Relaxed structures: P6/mmm LaZn5(0001) on Cmcm ZrGe2(010)

3 cells of LaZn5(0001) on 5 of ZrGe2(010), with [11-20] along [101]; the film is strained by −0.9% and −4.9% in the plane and +2.6% along its normal. The learned potential PET-MAD placed the film on the substrate, for up to three pairs of terminations. DFT then relaxed up to 6 Å on each side of the interface, with the rest of the substrate held and the rest of the film rigid, and the same atoms of each slab alone.

The interface (40 Ge, 9 La, 45 Zn and 20 Zr atoms), relaxed in r2SCAN+rVV10:
114
Lattice="3.7623 3.81 0 -11.287 7.62 0 0 0 40.32" pbc="T T F"
Ge -0.941 1.904 7.198
Ge -4.704 5.714 7.198
Ge -0.941 5.714 7.198
Ge -8.466 9.523 7.198
Ge -4.704 9.524 7.198
Zr -2.824 3.809 7.876
Zr 0.938 3.809 7.876
Zr -10.349 7.619 7.876
Zr -6.587 7.619 7.876
Zr -2.824 7.619 7.876
Ge -2.819 1.905 10.024
Ge 0.943 1.905 10.024
Ge -4.701 3.81 10.039
Ge -0.939 3.81 10.039
Ge 2.824 3.81 10.039
Ge -6.582 5.715 10.024
Ge -2.819 5.715 10.024
Ge -8.463 7.62 10.039
Ge -4.701 7.62 10.039
Ge -6.582 9.525 10.024
Zr -0.941 1.905 12.232
Zr -8.465 5.715 12.232
Zr -4.703 5.715 12.232
Zr -0.941 5.715 12.232
Zr -8.465 9.525 12.232
Ge -2.822 3.81 12.957
Ge 0.941 3.81 12.957
Ge -10.346 7.62 12.957
Ge -6.584 7.62 12.957
Ge -2.822 7.62 12.957
Ge -4.703 3.81 14.705
Ge -0.941 3.81 14.705
Ge 2.822 3.81 14.705
Ge -8.465 7.62 14.705
Ge -4.703 7.62 14.705
Zr -2.822 1.905 15.43
Zr 0.941 1.905 15.43
Zr -6.584 5.715 15.43
Zr -2.822 5.715 15.43
Zr -6.584 9.525 15.43
Ge -2.815 3.807 17.611
Ge 0.951 3.804 17.642
Ge -8.466 5.72 17.616
Ge -4.698 5.725 17.611
Ge -0.936 5.714 17.617
Ge -6.582 7.624 17.612
Ge -2.811 7.625 17.608
Ge -8.472 9.537 17.644
Ge -0.931 1.894 17.661
Ge -10.357 7.628 17.654
Zr -4.733 3.813 19.788
Zr -0.911 3.841 19.794
Zr 2.789 3.773 19.846
Zr -4.7 7.581 19.794
Zr -8.429 7.66 19.786
Ge -6.631 5.686 20.492
Ge -2.843 5.678 20.473
Ge -6.443 9.532 20.64
Ge -2.818 2.036 20.654
Ge 0.859 1.821 20.956
Zn 0.879 4.059 22.328
Zn -1.203 5.555 22.275
Zn -4.565 5.963 22.301
Zn -6.718 7.377 22.252
Zn -2.565 7.756 22.305
Zn -8.2 9.468 22.342
Zn -1.287 2.834 22.522
Zn -9.401 7.264 22.504
Zn -0.476 0.462 22.673
Zn -5.844 5.707 24.44
Zn -2.845 6.43 24.429
La -3.725 3.563 24.512
Zn -0.759 4.435 24.535
Zn -7.85 7.776 24.536
La -4.937 8.607 24.507
Zn -1.743 1.282 24.617
Zn -7.171 10.628 24.62
La 1.175 2.136 24.825
Zn -4.365 6.048 26.64
Zn -2.49 7.953 26.639
Zn -1.305 2.883 26.702
Zn 3.121 4.102 26.733
Zn 0.607 4.794 26.719
Zn -1.883 5.426 26.657
Zn -6.863 6.656 26.659
Zn -9.374 7.248 26.701
Zn -7.479 9.175 26.717
Zn -1.651 1.347 28.829
La 1.262 2.221 28.825
La -3.754 3.491 28.825
Zn -0.844 4.364 28.827
Zn -5.861 5.634 28.827
Zn -2.905 6.427 28.829
Zn -7.922 7.697 28.829
La -5.008 8.571 28.825
Zn -7.115 10.714 28.827
Zn -1.25 2.857 30.988
Zn 3.14 4.124 30.966
Zn 0.635 4.76 30.978
Zn -1.876 5.394 30.966
Zn -4.382 6.03 30.978
Zn -6.893 6.664 30.966
Zn -9.398 7.3 30.978
Zn -2.504 7.937 30.988
Zn -7.52 9.207 30.988
Zn -1.643 1.333 33.123
La 1.265 2.226 33.142
La -3.752 3.496 33.142
Zn -0.844 4.391 33.117
Zn -5.861 5.661 33.117
Zn -2.897 6.413 33.123
Zn -7.914 7.683 33.123
La -5.006 8.576 33.142
Zn -7.115 10.741 33.117

The strained slab of P6/mmm LaZn5(0001) alone (9 La and 45 Zn atoms), relaxed in r2SCAN+rVV10:
54
Lattice="3.7623 3.81 0 -11.287 7.62 0 0 0 24" pbc="T T F"
Zn -1.224 2.879 6.572
Zn 3.168 4.15 6.559
Zn 0.659 4.783 6.575
Zn -1.852 5.417 6.558
Zn -4.36 6.051 6.575
Zn -6.87 6.685 6.558
Zn -9.375 7.323 6.574
Zn -2.481 7.956 6.573
Zn -7.495 9.228 6.574
Zn -1.611 1.346 8.842
La 1.288 2.246 8.769
La -3.732 3.511 8.769
Zn -0.833 4.411 8.842
Zn -5.851 5.68 8.842
Zn -2.869 6.421 8.842
Zn -7.888 7.688 8.842
La -4.989 8.589 8.768
Zn -7.098 10.766 8.842
Zn -1.222 2.877 10.955
Zn 3.167 4.147 10.982
Zn 0.659 4.782 10.961
Zn -1.849 5.417 10.982
Zn -4.358 6.051 10.961
Zn -6.866 6.687 10.982
Zn -9.374 7.322 10.963
Zn -2.477 7.956 10.955
Zn -7.493 9.227 10.953
Zn -1.626 1.367 13.102
La 1.287 2.242 13.099
La -3.729 3.512 13.099
Zn -0.819 4.384 13.101
Zn -5.835 5.654 13.101
Zn -2.881 6.447 13.102
Zn -7.897 7.717 13.102
La -4.983 8.591 13.099
Zn -7.09 10.734 13.101
Zn 3.165 4.145 15.24
Zn -1.851 5.415 15.24
Zn -6.868 6.685 15.24
Zn -1.225 2.877 15.262
Zn 0.66 4.781 15.252
Zn -4.357 6.051 15.252
Zn -9.373 7.321 15.252
Zn -2.479 7.957 15.262
Zn -7.495 9.227 15.262
Zn -1.618 1.353 17.397
La 1.29 2.247 17.416
La -3.727 3.517 17.416
Zn -0.819 4.412 17.391
Zn -5.836 5.682 17.391
Zn -2.872 6.433 17.397
Zn -7.889 7.703 17.397
La -4.981 8.597 17.416
Zn -7.09 10.762 17.391

The interface (40 Ge, 9 La, 45 Zn and 20 Zr atoms), relaxed in r2SCAN+rVV10:
114
Lattice="3.7623 3.81 0 -11.287 7.62 0 0 0 40.32" pbc="T T F"
Ge -0.941 1.904 6.976
Ge -4.704 5.714 6.976
Ge -0.941 5.714 6.976
Ge -8.466 9.523 6.976
Ge -4.704 9.524 6.976
Zr -2.824 3.809 7.654
Zr 0.938 3.809 7.654
Zr -10.349 7.619 7.654
Zr -6.587 7.619 7.654
Zr -2.824 7.619 7.654
Ge -2.819 1.905 9.802
Ge 0.943 1.905 9.802
Ge -4.701 3.81 9.817
Ge -0.939 3.81 9.817
Ge 2.824 3.81 9.817
Ge -6.582 5.715 9.802
Ge -2.819 5.715 9.802
Ge -8.463 7.62 9.817
Ge -4.701 7.62 9.817
Ge -6.582 9.525 9.802
Zr -0.941 1.905 12.01
Zr -8.465 5.715 12.01
Zr -4.703 5.715 12.01
Zr -0.941 5.715 12.01
Zr -8.465 9.525 12.01
Ge -2.822 3.81 12.735
Ge 0.941 3.81 12.735
Ge -10.346 7.62 12.735
Ge -6.584 7.62 12.735
Ge -2.822 7.62 12.735
Ge -4.703 3.81 14.483
Ge -0.941 3.81 14.483
Ge 2.822 3.81 14.483
Ge -8.465 7.62 14.483
Ge -4.703 7.62 14.483
Zr -2.822 1.905 15.208
Zr 0.941 1.905 15.208
Zr -6.584 5.715 15.208
Zr -2.822 5.715 15.208
Zr -6.584 9.525 15.208
Ge -0.939 1.9 17.386
Ge -2.837 3.816 17.412
Ge 0.949 3.803 17.361
Ge -0.941 5.73 17.404
Ge -10.352 7.626 17.36
Ge -6.564 7.614 17.411
Ge -8.465 9.53 17.385
Ge -4.7 9.51 17.404
Ge -4.701 5.715 17.471
Ge -2.819 7.62 17.475
Zr -0.882 3.816 19.496
Zr -8.519 7.613 19.495
Zr 2.825 3.81 19.563
Zr -4.646 3.79 19.69
Zr -4.751 7.641 19.69
Ge 0.985 5.664 20.202
Ge -6.623 9.573 20.196
Ge 0.945 1.905 20.538
Ge -2.712 5.652 20.549
Ge -6.686 5.782 20.551
Zn 1.44 3.693 22.191
Zn -0.627 5.672 22.226
Zn -10.822 7.727 22.182
Zn -5.002 9.564 22.218
Zn -3.73 4.634 22.58
Zn -5.644 6.799 22.575
La -1.4 2.614 22.755
La -7.983 8.807 22.754
La -2.809 7.625 22.964
Zn 2.835 3.808 24.636
Zn 0.389 4.477 24.582
Zn -9.769 6.948 24.58
Zn -4.005 3.174 24.746
Zn -2.131 5.061 24.744
Zn -7.247 6.37 24.747
Zn -5.374 8.256 24.746
Zn 0.954 1.903 24.761
Zn -4.689 5.716 24.759
La -1.499 2.543 26.83
Zn 1.379 3.468 26.846
Zn -0.658 5.482 26.847
Zn -8.722 5.945 26.849
Zn -10.758 7.958 26.845
La -7.881 8.884 26.831
Zn -3.633 4.672 26.87
Zn -5.743 6.758 26.871
La -2.807 7.62 26.876
Zn 0.955 1.903 29
Zn -4.061 3.173 29
Zn 2.835 3.81 28.994
Zn 0.328 4.446 28.986
Zn -2.181 5.08 28.994
Zn -4.689 5.716 28.986
Zn -7.198 6.35 28.994
Zn -9.705 6.986 28.986
Zn -5.315 8.253 29
La -1.555 2.537 31.141
Zn 1.351 3.424 31.105
Zn -3.665 4.694 31.105
Zn -0.702 5.462 31.109
Zn -8.681 5.964 31.105
Zn -5.718 6.732 31.109
La -2.809 7.617 31.141
Zn -10.735 8.002 31.109
La -7.825 8.887 31.141
Zn 0.955 1.903 33.327
Zn -4.062 3.173 33.327
Zn 2.835 3.805 33.338
Zn -2.182 5.075 33.338
Zn -7.198 6.345 33.338
Zn -5.316 8.253 33.327
Zn 0.329 4.446 33.366
Zn -4.687 5.716 33.366
Zn -9.704 6.986 33.366

The strained slab of P6/mmm LaZn5(0001) alone (9 La and 45 Zn atoms), relaxed in r2SCAN+rVV10:
54
Lattice="3.7623 3.81 0 -11.287 7.62 0 0 0 24" pbc="T T F"
La -1.549 2.541 6.596
Zn 1.351 3.439 6.605
Zn -3.665 4.709 6.605
Zn -0.687 5.454 6.604
Zn -8.682 5.979 6.605
Zn -5.704 6.724 6.604
La -2.803 7.621 6.596
Zn -10.72 7.994 6.604
La -7.82 8.891 6.596
Zn 0.958 1.906 8.746
Zn -4.058 3.176 8.746
Zn -5.312 8.256 8.746
Zn 2.84 3.81 8.752
Zn 0.331 4.445 8.78
Zn -2.176 5.08 8.752
Zn -4.685 5.715 8.78
Zn -7.193 6.35 8.752
Zn -9.701 6.985 8.78
La -1.55 2.54 10.889
Zn 1.366 3.415 10.897
Zn -3.65 4.685 10.897
Zn -0.704 5.474 10.896
Zn -8.667 5.955 10.897
Zn -5.72 6.744 10.896
La -2.804 7.62 10.889
Zn -10.736 8.014 10.896
La -7.82 8.89 10.889
Zn 0.96 1.902 13.044
Zn -4.057 3.172 13.044
Zn 2.84 3.809 13.039
Zn 0.332 4.446 13.03
Zn -2.177 5.079 13.039
Zn -4.684 5.716 13.03
Zn -7.193 6.349 13.039
Zn -9.701 6.986 13.03
Zn -5.311 8.252 13.044
Zn 1.356 3.423 15.15
Zn -3.661 4.693 15.15
Zn -8.677 5.963 15.15
La -1.55 2.537 15.185
Zn -0.697 5.462 15.153
Zn -5.714 6.732 15.153
La -2.804 7.617 15.185
Zn -10.73 8.002 15.153
La -7.821 8.887 15.185
Zn 0.959 1.903 17.371
Zn -4.058 3.173 17.371
Zn 2.839 3.805 17.382
Zn 0.334 4.446 17.41
Zn -2.177 5.075 17.382
Zn -4.683 5.716 17.41
Zn -7.194 6.345 17.382
Zn -9.699 6.986 17.41
Zn -5.312 8.253 17.371

The interface (40 Ge, 9 La, 45 Zn and 20 Zr atoms), relaxed in r2SCAN+rVV10:
114
Lattice="3.7623 3.81 0 -11.287 7.62 0 0 0 40.32" pbc="T T F"
Ge 0.939 1.903 7.253
Ge -4.7 3.814 7.278
Ge -0.938 3.814 7.278
Ge 2.824 3.814 7.278
Ge -6.585 5.713 7.253
Ge -2.823 5.713 7.253
Ge 0.939 5.713 7.253
Ge -8.463 7.624 7.278
Ge -4.701 7.624 7.278
Ge -6.585 9.523 7.253
Zr -0.943 1.9 9.565
Zr -4.705 5.71 9.565
Zr -0.943 5.71 9.565
Zr -8.467 9.52 9.565
Zr -4.705 9.52 9.565
Ge -2.823 3.805 10.054
Ge 0.939 3.805 10.054
Ge -10.348 7.615 10.054
Ge -6.586 7.615 10.054
Ge -2.823 7.615 10.054
Ge -4.703 3.81 11.906
Ge -0.941 3.81 11.906
Ge 2.822 3.81 11.906
Ge -8.465 7.62 11.906
Ge -4.703 7.62 11.906
Zr -2.822 1.905 12.632
Zr 0.941 1.905 12.632
Zr -6.584 5.715 12.632
Zr -2.822 5.715 12.632
Zr -6.584 9.525 12.632
Ge -0.941 1.905 14.82
Ge -2.822 3.81 14.81
Ge 0.941 3.81 14.81
Ge -8.465 5.715 14.82
Ge -4.703 5.715 14.82
Ge -0.941 5.715 14.82
Ge -10.346 7.62 14.81
Ge -6.584 7.62 14.81
Ge -2.822 7.62 14.81
Ge -8.465 9.525 14.82
Zr -4.696 3.789 17.012
Zr 2.813 3.76 16.966
Zr -0.935 3.864 16.989
Zr -4.704 7.561 16.982
Zr -8.439 7.687 16.959
Ge 0.823 1.912 17.784
Ge -2.842 5.694 17.758
Ge -6.45 9.532 17.776
Ge -2.708 1.941 17.909
Ge -6.665 5.697 17.879
Ge -0.951 5.647 19.449
Ge -8.459 9.522 19.375
Ge -4.68 5.736 19.621
Zr -10.287 7.572 19.891
Zr 0.944 3.76 20.035
Zr -6.546 7.708 19.95
Zr -2.813 7.646 20.063
Ge -0.903 1.817 20.291
Zr -2.861 3.751 20.405
Ge -8.405 5.748 20.606
Zn -1.015 5.605 22.054
Zn -8.557 7.673 22.33
Zn -6.701 9.458 22.33
Zn -3.473 6.068 22.405
Zn -6.151 6.576 22.419
Zn 0.214 0.607 22.469
Zn -0.455 3.209 22.505
Zn -5.241 4.179 22.491
Zn 1.417 5.12 22.496
La -4.189 8.6 24.437
Zn -0.787 1.608 24.549
La 2.115 2.507 24.517
Zn -5.079 5.735 24.548
Zn -9.94 7.099 24.501
Zn -7.184 7.803 24.499
La -2.888 3.732 24.617
Zn -0.012 4.656 24.586
Zn -1.99 6.59 24.584
Zn 0.248 0.514 26.648
Zn -6.662 9.39 26.623
Zn -0.375 3.06 26.687
Zn -5.441 4.321 26.702
Zn 1.509 4.968 26.689
Zn -1.023 5.599 26.712
Zn -3.553 6.229 26.675
Zn -6.056 6.86 26.654
Zn -8.556 7.487 26.673
Zn -0.804 1.546 28.816
La 2.11 2.42 28.812
La -2.907 3.691 28.812
Zn 0.004 4.563 28.814
Zn -5.013 5.833 28.814
Zn -2.058 6.626 28.816
Zn -10.029 7.103 28.814
Zn -7.074 7.896 28.816
La -4.161 8.77 28.812
Zn 0.226 0.514 30.953
Zn -0.402 3.056 30.975
Zn -5.418 4.326 30.975
Zn 1.482 4.96 30.965
Zn -1.029 5.594 30.953
Zn -3.534 6.23 30.965
Zn -6.045 6.864 30.953
Zn -8.55 7.5 30.965
Zn -6.673 9.406 30.975
Zn -0.795 1.532 33.11
La 2.113 2.426 33.129
La -2.904 3.696 33.129
Zn 0.004 4.591 33.104
Zn -5.013 5.861 33.104
Zn -2.05 6.612 33.11
Zn -10.029 7.131 33.104
Zn -7.066 7.882 33.11
La -4.158 8.776 33.129
